Relaxed structures from a DFT study of the gas-phase ligand exchange Cu(Me-amd) + AlH3 → CuH + AlH2(Me-amd); Me-amd: N,N'-dimethylacetamidinate

They can include metastable forms and fragments. Learned potentials proposed many of the starting structures.

A free molecule (1 Al, 4 C, 11 H and 2 N atoms, singlet), relaxed in ωB97X-D3(BJ):
18
pbc="F F F"
Al -0.241 1.84 -1.034
C -2.219 -0.7 -0.771
H -2.953 -0.166 -1.391
H -2.711 -0.938 0.188
H -1.984 -1.649 -1.284
N -1.056 0.138 -0.602
C 0.018 -0.198 0.104
C 0.212 -1.489 0.843
H 0.325 -1.285 1.919
H 1.137 -1.979 0.504
H -0.63 -2.177 0.7
N 0.925 0.775 0.079
C 2.195 0.694 0.761
H 2.822 -0.135 0.385
H 2.079 0.563 1.852
H 2.75 1.628 0.598
H -0.898 3.094 -0.3
H 0.232 1.985 -2.55

An intermediate (1 Al, 4 C, 1 Cu, 12 H and 2 N atoms, singlet), relaxed in ωB97X-D3(BJ):
20
pbc="F F F"
Cu 1.569 1.816 0.601
C -1.245 -1.241 1.285
H -1.334 -1.209 2.382
H -0.926 -2.262 1.019
H -2.256 -1.07 0.878
N -0.287 -0.223 0.856
C -0.022 -0.082 -0.447
C -0.732 -0.99 -1.425
H -0.442 -0.803 -2.463
H -1.821 -0.858 -1.339
H -0.514 -2.042 -1.189
N 0.841 0.832 -0.856
C 1.147 1.006 -2.269
H 1.883 1.815 -2.374
H 1.591 0.103 -2.723
H 0.262 1.293 -2.864
Al 0.37 0.715 2.423
H 1.171 -0.341 3.308
H -0.863 1.5 3.059
H 1.608 2.042 2.139
